Relaxed structures from a DFT study of the bcc Mo(001) / 28.5 O atoms per nm² / bcc Mo(001) junction

They can include metastable forms and reference structures, such as a clean host or a free molecule. Learned potentials proposed many of the starting structures, and made any amorphous part.

The stack (Mo92O17), relaxed in r2SCAN under constraints:
109
Lattice="7.0454 0 0 2.8182 8.4545 0 0 0 39" pbc="T T F"
Mo 4.932 0.705 6.5
Mo 0.705 2.114 6.5
Mo 3.523 3.523 6.5
Mo 6.341 4.932 6.5
Mo 2.114 6.341 6.5
Mo 4.932 7.75 6.5
Mo 0 0 8.075
Mo 2.818 1.409 8.075
Mo 5.636 2.818 8.075
Mo 1.409 4.227 8.075
Mo 4.227 5.636 8.075
Mo 7.045 7.045 8.075
Mo 4.932 0.705 9.651
Mo 0.705 2.114 9.651
Mo 3.523 3.523 9.651
Mo 6.341 4.932 9.651
Mo 2.114 6.341 9.651
Mo 4.932 7.75 9.651
Mo 2.811 1.414 11.229
Mo 5.641 2.821 11.198
Mo 1.412 4.228 11.214
Mo 4.221 5.639 11.202
Mo 7.044 7.041 11.231
Mo 9.86 8.453 11.221
Mo 4.946 0.718 12.817
Mo 7.756 2.136 12.789
Mo 3.532 3.511 12.81
Mo 6.329 4.93 12.817
Mo 2.108 6.315 12.816
Mo 4.921 7.751 12.803
Mo 5.624 2.822 14.288
Mo 4.254 5.623 14.298
Mo 9.84 8.447 14.34
Mo 2.768 1.396 14.447
Mo 1.422 4.249 14.355
Mo 7.042 7.08 14.424
Mo 0.774 1.925 15.942
Mo 5.05 7.591 16.031
Mo 4.823 0.788 16.104
Mo 3.475 3.423 16.058
Mo 6.462 5.07 16.099
Mo 8.94 6.632 16.103
O 5.463 2.882 16.336
O 4.455 5.46 16.337
O 6.771 0.11 16.441
O 1.656 4.623 16.392
Mo 2.777 1.198 17.803
Mo 6.906 7.274 17.945
O 0.919 2.292 18.024
O 4.702 0.715 18.119
O 3.249 3.281 18.119
O 4.875 7.706 18.09
O 6.638 5.119 18.155
O 8.975 6.408 18.344
Mo 1.432 4.25 18.472
Mo 3.61 7.142 19.814
O 7.012 0.468 19.88
O 2.551 1.609 19.933
O 4.404 5.216 19.909
O 5.607 2.893 19.988
O 6.825 6.808 20.008
Mo 7.631 2.309 20.133
Mo 3.252 3.521 20.2
Mo 6.346 4.761 20.265
Mo 8.692 6.046 20.478
O 4.804 7.871 21.478
O 4.84 0.637 21.655
Mo 9.62 8.419 21.854
Mo 2.576 1.42 21.958
Mo 5.46 2.7 22.016
Mo 3.983 5.491 21.955
Mo 6.801 6.977 22.031
Mo 8.248 4.095 22.086
Mo 7.546 2.041 23.568
Mo 3.34 3.455 23.567
Mo 6.115 4.878 23.566
Mo 8.925 6.266 23.595
Mo 4.677 7.701 23.648
Mo 4.723 0.638 23.724
Mo 9.632 8.375 25.15
Mo 2.585 1.321 25.173
Mo 5.402 2.744 25.194
Mo 8.229 4.143 25.157
Mo 3.997 5.558 25.154
Mo 6.813 6.96 25.181
Mo 7.521 2.038 26.75
Mo 3.3 3.453 26.75
Mo 6.114 4.859 26.749
Mo 4.697 0.632 26.779
Mo 8.93 6.264 26.753
Mo 4.706 7.668 26.761
Mo 2.589 1.331 28.323
Mo 5.407 2.74 28.323
Mo 8.225 4.149 28.323
Mo 3.998 5.558 28.323
Mo 6.816 6.967 28.323
Mo 9.634 8.376 28.323
Mo 4.703 0.626 29.898
Mo 7.521 2.035 29.898
Mo 3.294 3.445 29.898
Mo 6.112 4.854 29.898
Mo 8.93 6.263 29.898
Mo 4.703 7.672 29.898
Mo 2.589 1.331 31.474
Mo 5.407 2.74 31.474
Mo 8.225 4.149 31.474
Mo 3.998 5.558 31.474
Mo 6.816 6.967 31.474
Mo 9.634 8.376 31.474

The stack (Mo90O17), relaxed in r2SCAN under constraints:
107
Lattice="7.0454 0 0 2.8182 8.4545 0 0 0 39" pbc="T T F"
Mo 4.932 0.705 6.5
Mo 0.705 2.114 6.5
Mo 3.523 3.523 6.5
Mo 6.341 4.932 6.5
Mo 2.114 6.341 6.5
Mo 4.932 7.75 6.5
Mo 0 0 8.075
Mo 2.818 1.409 8.075
Mo 5.636 2.818 8.075
Mo 1.409 4.227 8.075
Mo 4.227 5.636 8.075
Mo 7.045 7.045 8.075
Mo 4.932 0.705 9.651
Mo 0.705 2.114 9.651
Mo 3.523 3.523 9.651
Mo 6.341 4.932 9.651
Mo 2.114 6.341 9.651
Mo 4.932 7.75 9.651
Mo 7.046 0.005 11.226
Mo 2.821 1.413 11.237
Mo 5.644 2.818 11.231
Mo 1.409 4.227 11.206
Mo 4.227 5.637 11.224
Mo 7.051 7.048 11.204
Mo 4.942 0.708 12.805
Mo 0.713 2.107 12.804
Mo 3.518 3.519 12.805
Mo 6.334 4.926 12.803
Mo 2.117 6.344 12.797
Mo 4.925 7.755 12.823
Mo 8.447 4.23 14.294
Mo 7.046 7.048 14.283
Mo 0.019 0.002 14.434
Mo 2.795 1.407 14.428
Mo 5.622 2.826 14.446
Mo 4.223 5.657 14.41
Mo 4.941 0.696 15.959
Mo 0.767 2.113 16.016
Mo 3.554 3.537 15.955
Mo 2.2 6.355 16.003
Mo 4.944 7.675 16.032
Mo 6.251 4.942 16.055
O 8.225 4.247 16.349
O 7.026 7.005 16.332
Mo 6.944 0.056 17.708
Mo 3.183 1.597 17.699
Mo 4.165 5.472 17.769
O 5.083 0.809 17.945
O 1.058 1.761 18.015
O 3.56 3.6 17.977
O 6.044 4.987 18.046
O 2.418 6.541 17.968
O 4.685 7.666 18.031
O 2.859 1.344 19.822
O 0.149 0.078 19.852
O 6.065 2.877 19.928
O 8.252 4.036 19.91
O 4.49 5.798 19.899
O 6.76 6.934 19.932
Mo 6.424 4.91 20.113
Mo 0.878 2.004 20.153
Mo 4.937 7.864 20.164
O 5.017 0.727 21.623
O 3.583 3.534 21.61
O 2.23 6.311 21.617
Mo 0.078 0.011 21.873
Mo 2.9 1.393 21.854
Mo 5.791 2.884 21.871
Mo 8.417 4.228 21.871
Mo 4.393 5.598 21.883
Mo 7.044 6.933 21.878
Mo 0.785 2.106 23.436
Mo 5.012 7.736 23.431
Mo 6.42 4.922 23.518
Mo 5.009 0.695 23.667
Mo 3.593 3.514 23.662
Mo 2.206 6.335 23.665
Mo 2.89 1.392 25.112
Mo 5.709 2.8 25.128
Mo 1.488 4.211 25.13
Mo 4.307 5.631 25.131
Mo 7.129 7.041 25.129
Mo 2.903 8.449 25.116
Mo 5.011 0.694 26.742
Mo 0.787 2.101 26.703
Mo 3.602 3.513 26.74
Mo 6.42 4.922 26.714
Mo 2.194 6.331 26.74
Mo 5.009 7.742 26.702
Mo 2.897 1.398 28.285
Mo 5.715 2.807 28.285
Mo 1.488 4.216 28.285
Mo 4.306 5.626 28.285
Mo 7.124 7.035 28.285
Mo 2.897 8.444 28.285
Mo 5.011 0.694 29.861
Mo 0.784 2.103 29.861
Mo 3.602 3.512 29.861
Mo 6.42 4.921 29.861
Mo 2.193 6.33 29.861
Mo 5.011 7.739 29.861
Mo 2.897 1.398 31.436
Mo 5.715 2.807 31.436
Mo 1.488 4.216 31.436
Mo 4.306 5.626 31.436
Mo 7.124 7.035 31.436
Mo 2.897 8.444 31.436

The stack (Mo90O17), relaxed in r2SCAN under constraints:
107
Lattice="7.0454 0 0 2.8182 8.4545 0 0 0 39" pbc="T T F"
Mo 4.932 0.705 6.5
Mo 0.705 2.114 6.5
Mo 3.523 3.523 6.5
Mo 6.341 4.932 6.5
Mo 2.114 6.341 6.5
Mo 4.932 7.75 6.5
Mo 0 0 8.075
Mo 2.818 1.409 8.075
Mo 5.636 2.818 8.075
Mo 1.409 4.227 8.075
Mo 4.227 5.636 8.075
Mo 7.045 7.045 8.075
Mo 4.932 0.705 9.651
Mo 0.705 2.114 9.651
Mo 3.523 3.523 9.651
Mo 6.341 4.932 9.651
Mo 2.114 6.341 9.651
Mo 4.932 7.75 9.651
Mo 2.82 1.405 11.229
Mo 5.636 2.814 11.228
Mo 1.408 4.222 11.234
Mo 4.224 5.63 11.238
Mo 7.045 7.039 11.207
Mo 2.819 8.45 11.226
Mo 4.937 0.709 12.789
Mo 7.749 2.12 12.808
Mo 3.524 3.523 12.816
Mo 6.341 4.923 12.795
Mo 2.118 6.343 12.803
Mo 4.926 7.748 12.793
Mo 7.042 7.035 14.263
Mo 2.821 1.391 14.397
Mo 5.665 2.796 14.421
Mo 8.446 4.24 14.369
Mo 2.81 8.431 14.416
Mo 4.233 5.632 14.458
Mo 4.981 0.692 15.957
Mo 0.715 2.128 15.954
Mo 3.548 3.505 15.996
Mo 6.264 4.969 15.964
Mo 9.115 6.436 15.98
Mo 4.941 7.756 16
O 6.917 7.047 16.333
O 1.592 3.9 16.524
Mo 0.071 0.009 17.646
Mo 5.58 2.828 17.628
O 5.272 0.847 17.916
O 6.18 4.733 17.92
O 7.519 2.01 17.957
O 3.738 3.37 18.04
O 9.265 6.667 18.005
O 4.736 7.787 17.962
Mo 2.624 4.852 18.409
O 5.897 3.001 19.746
O 8.207 4.242 19.686
O 4.126 5.598 19.684
O 6.875 6.977 19.741
O 0.267 0.13 19.796
O 2.54 1.164 19.858
Mo 6.171 5.092 19.953
Mo 4.956 7.564 19.998
Mo 0.754 2.143 20.083
O 4.928 0.683 21.497
O 3.67 3.399 21.476
O 9.113 6.326 21.471
Mo 5.72 2.823 21.739
Mo 4.193 5.621 21.74
Mo 6.995 7.01 21.736
Mo 0.048 0.024 21.782
Mo 2.752 1.337 21.788
Mo 8.335 4.249 21.755
Mo 0.713 2.093 23.349
Mo 6.33 4.902 23.31
Mo 4.916 7.725 23.324
Mo 4.931 0.687 23.542
Mo 3.529 3.495 23.518
Mo 9.143 6.317 23.534
Mo 2.808 1.387 25.005
Mo 5.628 2.802 24.989
Mo 8.442 4.205 24.993
Mo 4.217 5.621 24.989
Mo 7.032 7.022 24.991
Mo 2.812 8.435 25.005
Mo 4.924 0.685 26.611
Mo 0.698 2.093 26.581
Mo 3.514 3.503 26.606
Mo 6.332 4.911 26.571
Mo 2.107 6.317 26.609
Mo 4.924 7.728 26.577
Mo 2.808 1.389 28.155
Mo 5.626 2.798 28.155
Mo 8.444 4.207 28.155
Mo 4.217 5.616 28.155
Mo 7.035 7.026 28.155
Mo 9.854 8.435 28.155
Mo 4.922 0.685 29.731
Mo 7.74 2.094 29.731
Mo 3.513 3.503 29.731
Mo 6.331 4.912 29.731
Mo 9.149 6.321 29.731
Mo 4.922 7.73 29.731
Mo 2.808 1.389 31.306
Mo 5.626 2.798 31.306
Mo 8.444 4.207 31.306
Mo 4.217 5.616 31.306
Mo 7.035 7.026 31.306
Mo 9.854 8.435 31.306

The stack (Mo83O17), relaxed in r2SCAN under constraints:
100
Lattice="7.0454 0 0 2.8182 8.4545 0 0 0 39" pbc="T T F"
Mo 4.932 0.705 6.5
Mo 0.705 2.114 6.5
Mo 3.523 3.523 6.5
Mo 6.341 4.932 6.5
Mo 2.114 6.341 6.5
Mo 4.932 7.75 6.5
Mo 0 0 8.075
Mo 2.818 1.409 8.075
Mo 5.636 2.818 8.075
Mo 1.409 4.227 8.075
Mo 4.227 5.636 8.075
Mo 7.045 7.045 8.075
Mo 4.932 0.705 9.651
Mo 0.705 2.114 9.651
Mo 3.523 3.523 9.651
Mo 6.341 4.932 9.651
Mo 2.114 6.341 9.651
Mo 4.932 7.75 9.651
Mo 2.819 1.417 11.22
Mo 5.643 2.823 11.207
Mo 1.414 4.232 11.222
Mo 4.221 5.635 11.203
Mo 7.043 7.037 11.202
Mo 9.857 8.451 11.224
Mo 4.941 7.752 12.694
Mo 0.701 2.101 12.803
Mo 6.332 4.941 12.811
Mo 2.13 6.345 12.844
Mo 4.947 0.692 12.869
Mo 3.504 3.526 12.857
Mo 5.658 2.815 14.33
Mo 0.036 0.012 14.404
Mo 2.767 1.415 14.382
Mo 1.421 4.215 14.376
Mo 4.188 5.69 14.379
Mo 7.066 7.093 14.382
O 4.955 7.669 14.768
Mo 8.988 6.184 16.049
Mo 7.789 2.241 16.119
Mo 3.728 3.409 16.142
Mo 4.863 0.94 16.168
O 7.385 7.322 16.332
O 6.887 0.349 16.379
O 2.814 1.58 16.406
O 5.76 2.821 16.364
O 1.75 4.091 16.389
O 3.975 5.489 16.38
O 5.219 0.714 18.199
O 0.675 1.88 18.178
O 3.75 3.855 18.196
O 2.289 6.564 18.151
O 4.644 7.69 18.228
O 6.162 5.283 18.391
Mo 7.039 0.062 18.495
Mo 4.539 5.656 18.466
O 2.787 1.599 19.947
O 5.619 2.751 19.941
O 1.563 4.236 19.94
O 6.992 7.415 19.946
Mo 3.543 3.763 20.149
Mo 5.042 0.792 20.199
Mo 7.675 2.159 20.155
Mo 9.063 6.384 20.167
Mo 4.829 7.9 20.205
Mo 4.209 5.784 21.725
Mo 7.015 0.106 21.779
Mo 2.757 1.54 21.977
Mo 5.601 2.92 21.952
Mo 8.449 4.337 21.96
Mo 7.04 7.199 21.953
Mo 4.914 0.826 23.423
Mo 7.714 2.228 23.433
Mo 3.482 3.649 23.419
Mo 6.306 5.052 23.411
Mo 9.145 6.46 23.408
Mo 4.909 7.869 23.426
Mo 7.018 0.115 24.997
Mo 2.79 1.528 25.043
Mo 5.612 2.949 25.048
Mo 8.428 4.352 25.043
Mo 4.199 5.753 25.002
Mo 7.009 7.155 25.045
Mo 4.904 0.824 26.587
Mo 7.722 2.233 26.587
Mo 3.495 3.642 26.587
Mo 6.313 5.051 26.587
Mo 9.131 6.46 26.587
Mo 4.904 7.869 26.587
Mo 7.017 0.12 28.163
Mo 2.79 1.529 28.163
Mo 5.608 2.938 28.163
Mo 8.426 4.347 28.163
Mo 4.199 5.756 28.163
Mo 7.017 7.165 28.163
Mo 4.904 0.824 29.738
Mo 7.722 2.233 29.738
Mo 3.495 3.642 29.738
Mo 6.313 5.051 29.738
Mo 9.131 6.46 29.738
Mo 4.904 7.869 29.738

The stack (Mo91O17, net moment 8.5 μB), relaxed in r2SCAN under constraints:
108
Lattice="7.0454 0 0 2.8182 8.4545 0 0 0 39" pbc="T T F"
Mo 4.932 0.705 6.5
Mo 0.705 2.114 6.5
Mo 3.523 3.523 6.5
Mo 6.341 4.932 6.5
Mo 2.114 6.341 6.5
Mo 4.932 7.75 6.5
Mo 0 0 8.075
Mo 2.818 1.409 8.075
Mo 5.636 2.818 8.075
Mo 1.409 4.227 8.075
Mo 4.227 5.636 8.075
Mo 7.045 7.045 8.075
Mo 4.932 0.705 9.651
Mo 0.705 2.114 9.651
Mo 3.523 3.523 9.651
Mo 6.341 4.932 9.651
Mo 2.114 6.341 9.651
Mo 4.932 7.75 9.651
Mo 7.042 0 11.224
Mo 2.818 1.405 11.229
Mo 5.641 2.813 11.232
Mo 1.409 4.224 11.194
Mo 4.228 5.637 11.223
Mo 7.048 7.044 11.186
Mo 4.928 0.705 12.802
Mo 0.703 2.106 12.799
Mo 3.521 3.516 12.831
Mo 6.332 4.931 12.791
Mo 2.116 6.344 12.789
Mo 4.926 7.759 12.836
Mo 7.047 7.044 14.246
Mo 8.439 4.219 14.255
Mo 2.817 1.411 14.428
Mo 4.236 5.639 14.413
Mo 2.841 8.453 14.442
Mo 5.625 2.814 14.465
Mo 4.963 0.708 15.957
Mo 0.711 2.132 15.992
Mo 3.494 3.623 16.038
Mo 6.227 4.909 16.018
Mo 2.136 6.317 15.99
Mo 4.952 7.717 16.089
O 8.378 4.23 16.32
O 7.035 6.966 16.301
Mo 5.508 2.753 17.747
Mo 4.075 5.765 17.678
Mo 2.927 8.32 17.712
Mo 3.179 1.582 17.755
O 5.127 0.719 17.977
O 7.586 1.958 18.018
O 5.961 4.813 18.014
O 2.216 6.466 17.973
O 3.652 3.545 18.077
O 5.003 8.276 18.085
O 4.454 5.996 19.819
O 0.156 0.111 19.855
O 2.812 1.515 19.866
O 5.927 2.921 19.859
O 8.174 4.093 19.923
O 6.752 7.037 19.941
Mo 6.359 5.029 20.109
Mo 0.802 2.074 20.168
Mo 4.95 8.012 20.192
O 4.968 0.853 21.632
O 3.555 3.631 21.613
O 2.167 6.419 21.609
Mo 4.31 5.748 21.842
Mo 0.043 0.076 21.88
Mo 2.84 1.517 21.891
Mo 5.706 2.957 21.868
Mo 8.36 4.301 21.882
Mo 7.003 7.041 21.897
Mo 7.771 2.209 23.444
Mo 4.956 7.838 23.439
Mo 6.356 5.023 23.478
Mo 4.959 0.797 23.671
Mo 3.542 3.625 23.66
Mo 2.145 6.428 23.662
Mo 7.072 0.094 25.117
Mo 2.834 1.497 25.118
Mo 5.654 2.907 25.123
Mo 8.471 4.315 25.13
Mo 4.249 5.731 25.124
Mo 7.067 7.138 25.132
Mo 4.953 0.796 26.743
Mo 7.772 2.203 26.704
Mo 3.542 3.614 26.74
Mo 6.36 5.023 26.709
Mo 9.18 6.433 26.738
Mo 4.951 7.843 26.704
Mo 7.064 0.091 28.285
Mo 2.837 1.5 28.285
Mo 5.655 2.909 28.285
Mo 8.473 4.318 28.285
Mo 4.246 5.727 28.285
Mo 7.064 7.136 28.285
Mo 4.95 0.795 29.86
Mo 7.769 2.204 29.86
Mo 3.541 3.613 29.86
Mo 6.36 5.022 29.86
Mo 9.178 6.431 29.86
Mo 4.95 7.841 29.86
Mo 7.064 0.091 31.436
Mo 2.837 1.5 31.436
Mo 5.655 2.909 31.436
Mo 8.473 4.318 31.436
Mo 4.246 5.727 31.436
Mo 7.064 7.136 31.436

The stack (Mo84O17, net moment 8.6 μB), relaxed in r2SCAN under constraints:
101
Lattice="7.0454 0 0 2.8182 8.4545 0 0 0 39" pbc="T T F"
Mo 4.932 0.705 6.5
Mo 0.705 2.114 6.5
Mo 3.523 3.523 6.5
Mo 6.341 4.932 6.5
Mo 2.114 6.341 6.5
Mo 4.932 7.75 6.5
Mo 0 0 8.075
Mo 2.818 1.409 8.075
Mo 5.636 2.818 8.075
Mo 1.409 4.227 8.075
Mo 4.227 5.636 8.075
Mo 7.045 7.045 8.075
Mo 4.932 0.705 9.651
Mo 0.705 2.114 9.651
Mo 3.523 3.523 9.651
Mo 6.341 4.932 9.651
Mo 2.114 6.341 9.651
Mo 4.932 7.75 9.651
Mo 0.002 0.008 11.198
Mo 2.818 1.416 11.208
Mo 5.633 2.812 11.216
Mo 8.45 4.221 11.201
Mo 4.226 5.625 11.205
Mo 7.051 7.048 11.223
Mo 4.906 7.75 12.681
Mo 0.711 2.113 12.819
Mo 6.345 4.946 12.832
Mo 4.921 0.7 12.854
Mo 3.548 3.524 12.857
Mo 9.157 6.342 12.873
Mo 5.646 2.841 14.334
Mo 1.46 4.244 14.336
Mo 2.812 1.353 14.386
Mo 4.278 5.652 14.388
Mo 6.999 7.062 14.386
Mo 9.832 8.386 14.368
O 4.885 7.789 14.755
Mo 8.918 6.25 16.131
Mo 4.902 0.952 16.164
Mo 3.658 3.326 16.152
Mo 6.61 4.967 16.18
O 9.534 8.29 16.348
O 2.948 1.476 16.397
O 5.688 2.973 16.351
O 1.585 4.24 16.371
O 4.385 5.385 16.387
O 7.123 7.106 16.391
O 5.229 0.579 18.227
O 3.674 3.793 18.226
O 6.207 5.084 18.233
O 2.412 6.382 18.202
O 0.71 1.746 18.268
O 4.676 7.579 18.293
Mo 0.064 0.059 18.433
Mo 4.352 5.607 18.523
O 2.806 1.47 20.026
O 5.709 2.777 19.974
O 1.578 4.188 20.025
O 7.236 6.997 20.021
Mo 5.149 0.619 20.227
Mo 3.661 3.613 20.226
Mo 6.303 4.894 20.231
Mo 2.254 6.377 20.24
Mo 0.727 1.947 20.255
Mo 4.772 7.783 20.289
Mo 4.305 5.638 21.871
Mo 5.701 2.786 22.037
Mo 7.119 7.016 22.048
Mo 2.862 8.42 21.956
Mo 2.859 1.391 22.065
Mo 1.502 4.198 22.058
Mo 0.775 2.098 23.544
Mo 3.583 3.504 23.531
Mo 6.395 4.899 23.541
Mo 2.162 6.305 23.529
Mo 5 7.725 23.541
Mo 4.988 0.688 23.554
Mo 5.696 2.795 25.15
Mo 4.294 5.609 25.121
Mo 2.878 8.43 25.128
Mo 2.884 1.382 25.157
Mo 1.467 4.205 25.16
Mo 7.106 7.021 25.154
Mo 4.992 0.68 26.704
Mo 0.765 2.09 26.704
Mo 3.583 3.499 26.704
Mo 6.401 4.908 26.704
Mo 2.174 6.317 26.704
Mo 4.992 7.726 26.704
Mo 2.878 1.385 28.28
Mo 5.696 2.794 28.28
Mo 1.469 4.203 28.28
Mo 4.287 5.612 28.28
Mo 7.106 7.021 28.28
Mo 2.878 8.43 28.28
Mo 4.992 0.68 29.855
Mo 0.765 2.09 29.855
Mo 3.583 3.499 29.855
Mo 6.401 4.908 29.855
Mo 2.174 6.317 29.855
Mo 4.992 7.726 29.855

The stack (Mo91O17), relaxed in r2SCAN under constraints:
108
Lattice="7.0454 0 0 2.8182 8.4545 0 0 0 39" pbc="T T F"
Mo 4.932 0.705 6.5
Mo 0.705 2.114 6.5
Mo 3.523 3.523 6.5
Mo 6.341 4.932 6.5
Mo 2.114 6.341 6.5
Mo 4.932 7.75 6.5
Mo 0 0 8.075
Mo 2.818 1.409 8.075
Mo 5.636 2.818 8.075
Mo 1.409 4.227 8.075
Mo 4.227 5.636 8.075
Mo 7.045 7.045 8.075
Mo 4.932 0.705 9.651
Mo 0.705 2.114 9.651
Mo 3.523 3.523 9.651
Mo 6.341 4.932 9.651
Mo 2.114 6.341 9.651
Mo 4.932 7.75 9.651
Mo 7.042 0.004 11.229
Mo 2.819 1.409 11.232
Mo 5.638 2.814 11.233
Mo 8.45 4.226 11.191
Mo 4.226 5.635 11.226
Mo 7.046 7.045 11.189
Mo 4.935 0.706 12.814
Mo 0.704 2.111 12.819
Mo 3.524 3.521 12.823
Mo 6.333 4.926 12.792
Mo 2.119 6.343 12.791
Mo 4.93 7.753 12.813
Mo 7.049 7.033 14.246
Mo 8.439 4.239 14.255
Mo 2.808 1.413 14.419
Mo 4.233 5.643 14.418
Mo 5.616 2.819 14.482
Mo 2.848 8.449 14.453
Mo 4.968 0.657 15.981
Mo 0.729 2.138 16.048
Mo 3.48 3.62 16.028
Mo 6.251 4.898 16.026
Mo 2.227 6.379 16.037
Mo 4.958 7.712 16
O 8.375 4.269 16.311
O 7.071 6.986 16.293
Mo 7.07 0.181 17.741
Mo 5.386 2.635 17.656
Mo 3.049 1.526 17.768
Mo 4.2 5.637 17.785
O 5.003 0.678 18.022
O 6.067 4.632 18.014
O 2.448 6.66 17.997
O 4.854 7.907 18.028
O 1.084 2.042 18.05
O 3.582 3.65 18.065
O 5.838 2.806 19.808
O 0.359 0.267 19.872
O 2.691 1.377 19.893
O 8.449 4.241 19.912
O 4.585 5.75 19.872
O 6.864 6.81 19.943
Mo 6.505 4.78 20.13
Mo 7.816 2.323 20.164
Mo 5.067 7.778 20.183
O 5.073 0.742 21.626
O 3.65 3.537 21.623
O 2.215 6.388 21.628
Mo 5.769 2.846 21.849
Mo 0.181 0.069 21.879
Mo 2.88 1.41 21.904
Mo 1.505 4.272 21.895
Mo 4.399 5.682 21.882
Mo 7.081 6.995 21.896
Mo 0.822 2.136 23.445
Mo 6.455 4.958 23.451
Mo 5.048 7.775 23.466
Mo 5.051 0.725 23.668
Mo 3.639 3.548 23.673
Mo 2.235 6.377 23.674
Mo 0.123 0.031 25.131
Mo 2.935 1.434 25.134
Mo 5.76 2.846 25.119
Mo 1.525 4.253 25.131
Mo 4.349 5.665 25.132
Mo 7.165 7.072 25.137
Mo 5.053 0.732 26.747
Mo 0.824 2.141 26.709
Mo 3.643 3.549 26.748
Mo 6.461 4.957 26.712
Mo 2.234 6.368 26.747
Mo 5.052 7.777 26.714
Mo 0.12 0.027 28.292
Mo 2.938 1.436 28.292
Mo 5.757 2.845 28.292
Mo 1.529 4.254 28.292
Mo 4.347 5.663 28.292
Mo 7.166 7.072 28.292
Mo 5.052 0.731 29.867
Mo 0.825 2.141 29.867
Mo 3.643 3.55 29.867
Mo 6.461 4.959 29.867
Mo 2.234 6.368 29.867
Mo 5.052 7.777 29.867
Mo 0.12 0.027 31.443
Mo 2.938 1.436 31.443
Mo 5.757 2.845 31.443
Mo 1.529 4.254 31.443
Mo 4.347 5.663 31.443
Mo 7.166 7.072 31.443

One of the parted halves (Mo45O10), relaxed in r2SCAN with the first 18 atoms held:
55
Lattice="7.0454 0 0 2.8182 8.4545 0 0 0 39" pbc="T T F"
Mo 7.064 0.091 28.285
Mo 2.837 1.5 28.285
Mo 5.655 2.909 28.285
Mo 8.473 4.318 28.285
Mo 4.246 5.727 28.285
Mo 7.064 7.136 28.285
Mo 4.95 0.795 29.86
Mo 7.769 2.204 29.86
Mo 3.541 3.613 29.86
Mo 6.36 5.022 29.86
Mo 9.178 6.431 29.86
Mo 4.95 7.841 29.86
Mo 7.064 0.091 31.436
Mo 2.837 1.5 31.436
Mo 5.655 2.909 31.436
Mo 8.473 4.318 31.436
Mo 4.246 5.727 31.436
Mo 7.064 7.136 31.436
O 7.763 2.207 17.651
Mo 7.763 2.209 19.316
O 0.275 0.325 19.897
O 2.512 1.478 19.919
O 5.968 2.936 19.92
O 8.213 4.091 19.898
O 4.576 5.918 19.983
O 6.73 6.947 19.983
Mo 6.373 4.924 20.294
Mo 4.931 7.942 20.295
O 5.133 0.78 21.6
O 3.356 3.626 21.599
O 9.179 6.429 21.554
Mo 0.073 0.073 21.889
Mo 2.802 1.542 21.911
Mo 5.683 2.867 21.913
Mo 8.417 4.339 21.891
Mo 4.278 5.783 21.914
Mo 7.031 7.076 21.914
Mo 7.768 2.204 23.429
Mo 6.348 5.022 23.486
Mo 4.961 7.839 23.484
Mo 4.943 0.79 23.643
Mo 3.547 3.618 23.643
Mo 9.177 6.431 23.629
Mo 7.071 0.098 25.121
Mo 2.838 1.502 25.133
Mo 5.652 2.906 25.134
Mo 8.465 4.31 25.122
Mo 4.249 5.729 25.126
Mo 7.06 7.133 25.127
Mo 4.948 0.795 26.732
Mo 7.768 2.204 26.704
Mo 3.543 3.613 26.732
Mo 6.361 5.02 26.708
Mo 9.177 6.431 26.722
Mo 4.949 7.842 26.708

One of the parted halves (Mo46O9), relaxed in r2SCAN with the first 18 atoms held:
55
Lattice="7.0454 0 0 2.8182 8.4545 0 0 0 39" pbc="T T F"
Mo 4.932 0.705 6.5
Mo 0.705 2.114 6.5
Mo 3.523 3.523 6.5
Mo 6.341 4.932 6.5
Mo 2.114 6.341 6.5
Mo 4.932 7.75 6.5
Mo 0 0 8.075
Mo 2.818 1.409 8.075
Mo 5.636 2.818 8.075
Mo 1.409 4.227 8.075
Mo 4.227 5.636 8.075
Mo 7.045 7.045 8.075
Mo 4.932 0.705 9.651
Mo 0.705 2.114 9.651
Mo 3.523 3.523 9.651
Mo 6.341 4.932 9.651
Mo 2.114 6.341 9.651
Mo 4.932 7.75 9.651
Mo 7.045 0.006 11.233
Mo 2.823 1.412 11.23
Mo 5.641 2.818 11.23
Mo 8.451 4.227 11.197
Mo 4.229 5.635 11.231
Mo 7.048 7.046 11.186
Mo 4.94 0.71 12.787
Mo 0.706 2.112 12.818
Mo 3.522 3.517 12.835
Mo 6.333 4.921 12.794
Mo 2.12 6.342 12.799
Mo 4.933 7.753 12.808
Mo 7.056 7.042 14.221
Mo 8.439 4.234 14.263
Mo 2.826 1.408 14.408
Mo 4.228 5.643 14.441
Mo 0.024 0.012 14.453
Mo 5.628 2.82 14.47
Mo 4.984 0.639 15.915
Mo 6.219 4.902 16.024
Mo 2.138 6.337 16.045
Mo 4.95 7.773 15.98
Mo 0.747 2.135 16.08
Mo 3.424 3.604 16.056
O 8.419 4.269 16.342
O 7.089 7.02 16.276
Mo 5.373 2.8 17.675
Mo 4.204 5.882 17.735
Mo 2.933 8.39 17.708
Mo 3.048 1.483 17.943
O 5.032 0.773 17.955
O 7.249 1.998 18.005
O 3.651 3.896 18.032
O 5.942 4.788 17.977
O 2.293 6.522 18.037
O 4.924 7.952 18.013
O 2.631 1.771 19.554
